Relaxed structures from a DFT study of a free-standing (112) film of 7 cation layers cut from tetragonal (P42/nmc) Hf0.5Zr0.5O2; indexed on a 3.6 × 3.6 × 5.2 Å cell, Hf and Zr in alternate planes, bare

They can include metastable forms, forms that only their symmetry keeps from distorting, and reference structures, such as a clean host or a free molecule. Many lattices were held, and may come from another functional. Learned potentials proposed many of the starting structures, and made any amorphous part.

A film (7 Hf, 28 O and 7 Zr atoms), relaxed in r2SCAN+rVV10:
42
Lattice="5.0625 0 0 0 7.2434 0 0 0 26" pbc="T T F"
O 3.33 5.862 6.975
O 0.876 1.682 7.233
O 3.343 2.377 7.621
Zr 2.313 0.352 7.688
Hf 2.47 4.267 7.741
O 1.043 5.869 7.78
Hf 4.92 2.156 8.913
O 3.736 0.231 9.231
O 1.144 3.75 9.303
O 3.676 4.374 9.331
O 1.221 0.644 9.547
Zr 0.085 5.889 9.514
O 1.612 5.798 10.846
O 4.035 2.202 10.878
Hf 2.633 0.436 11.191
Zr 2.626 4.025 11.209
O 4.025 5.989 11.393
O 1.641 2.274 11.56
Zr 0.044 2.259 12.795
O 1.281 0.174 12.884
O 3.794 3.876 12.964
O 1.268 4.321 13.019
O 3.771 0.704 13.067
Hf 4.991 5.893 13.19
O 3.432 5.869 14.46
O 1.042 2.199 14.588
Zr 2.42 0.472 14.77
Hf 2.424 4.134 14.769
O 3.469 2.375 15.07
O 1.021 5.95 15.079
O 3.85 0.312 16.431
Hf 4.966 2.292 16.427
O 1.387 3.781 16.647
O 3.92 4.349 16.646
O 1.327 0.731 16.75
Zr 0.146 5.983 17.063
Hf 2.767 0.569 18.238
O 4.051 2.256 18.19
Zr 2.617 3.883 18.269
O 1.727 5.829 18.337
O 4.156 6.423 18.722
O 1.782 2.285 19.025

A film (7 Hf, 28 O and 7 Zr atoms), relaxed in r2SCAN+rVV10:
42
Lattice="5.0625 0 0 0 7.2434 0 0 0 26.2" pbc="T T F"
O 1.7 6.012 7.019
O 4.162 3.105 7.246
Zr 2.61 0.342 7.769
O 1.72 2.266 7.778
Hf 2.687 4.317 7.786
O 3.979 5.907 7.868
Hf 0.062 2.599 8.918
O 4.214 0.824 9.023
O 1.218 4.417 9.28
O 1.668 0.047 9.512
Zr 5.002 6.098 9.572
O 3.708 4.05 9.672
O 0.975 2.31 10.899
Zr 2.216 3.929 11.2
O 3.818 6.398 11.161
Hf 2.252 0.478 11.479
O 3.396 2.137 11.564
O 1.183 5.786 11.557
O 3.465 4.333 12.84
O 0.95 0.715 13.051
Zr 4.677 2.273 13.107
Hf 4.797 5.894 13.102
O 0.947 3.833 13.151
O 3.468 0.214 13.369
O 3.389 2.41 14.645
O 1.182 6.005 14.647
Hf 2.248 4.072 14.724
Zr 2.211 0.618 15.002
O 3.818 5.39 15.045
O 0.965 2.235 15.3
O 3.703 0.495 16.533
Zr 4.998 5.691 16.635
O 1.665 4.499 16.691
O 1.213 0.13 16.922
O 4.209 3.72 17.183
Hf 0.055 1.945 17.285
O 3.973 5.881 18.337
Hf 2.682 0.228 18.416
O 1.714 2.279 18.426
Zr 2.604 4.201 18.435
O 4.155 1.441 18.959
O 1.693 5.776 19.181

A film (7 Hf, 28 O and 7 Zr atoms), relaxed in r2SCAN+rVV10:
42
Lattice="5.0625 0 0 0 7.2434 0 0 0 26.2" pbc="T T F"
O 1.943 2.181 6.98
O 4.368 5.088 7.257
Zr 2.811 0.611 7.778
Hf 2.897 3.854 7.792
O 1.938 5.917 7.763
O 4.199 2.272 7.892
Zr 0.274 5.612 8.918
O 4.371 0.133 9.091
O 1.421 3.735 9.277
O 1.815 0.891 9.499
Hf 0.119 2.098 9.618
O 3.92 4.113 9.688
O 1.25 5.862 10.882
O 3.945 1.818 11.171
Zr 2.433 4.229 11.205
Hf 2.439 0.41 11.468
O 1.339 2.383 11.549
O 3.643 6.031 11.6
O 3.619 3.861 12.896
O 1.129 0.194 13.041
Zr 4.951 2.281 13.105
O 1.104 4.347 13.166
Hf 4.846 5.904 13.199
O 3.644 0.685 13.389
O 1.307 2.164 14.684
O 3.54 5.76 14.706
Hf 2.391 4.102 14.751
Zr 2.371 0.327 15.017
O 3.921 2.747 15.084
O 1.098 5.961 15.272
O 3.861 0.455 16.554
Hf 0.066 2.453 16.64
O 1.756 3.685 16.721
O 1.366 0.808 16.943
O 4.325 4.413 17.175
Zr 0.204 6.187 17.306
Hf 2.833 0.697 18.435
O 4.13 2.282 18.36
Zr 2.744 3.947 18.452
O 1.875 5.887 18.455
O 4.306 6.707 18.97
O 1.852 2.375 19.22

A film (7 Hf, 28 O and 7 Zr atoms), relaxed in r2SCAN+rVV10:
42
Lattice="5.0625 0 0 0 7.2434 0 0 0 26.2" pbc="T T F"
O 3.184 5.76 6.997
O 0.688 1.401 7.249
Zr 2.198 0.215 7.739
O 3.154 2.323 7.78
Hf 2.275 4.204 7.803
O 0.905 5.853 7.867
Hf 4.812 1.945 8.932
O 0.683 3.705 9.034
O 3.64 0.141 9.287
O 3.218 4.524 9.503
Zr 4.935 5.717 9.567
O 1.153 0.478 9.692
O 3.894 2.225 10.896
Hf 2.642 0.622 11.198
O 1.001 5.365 11.174
Zr 2.599 4.066 11.474
O 1.471 2.393 11.571
O 3.653 6.031 11.555
O 1.374 0.209 12.809
O 3.89 0.722 13.139
Zr 0.174 2.272 13.102
O 3.889 3.823 13.063
Hf 0.046 5.895 13.101
O 1.373 4.336 13.395
O 1.472 2.152 14.633
O 3.653 5.758 14.647
Zr 2.601 0.479 14.728
Hf 2.645 3.924 15.003
O 1.001 6.426 15.03
O 3.896 2.32 15.305
O 1.157 4.067 16.51
Zr 4.938 6.073 16.638
O 3.219 0.021 16.699
O 3.644 4.405 16.914
O 0.685 0.841 17.17
Hf 4.815 2.601 17.27
O 0.909 5.937 18.336
Hf 2.278 0.343 18.4
O 3.159 2.222 18.423
Zr 2.202 4.331 18.461
O 0.693 3.145 18.953
O 3.189 6.029 19.203
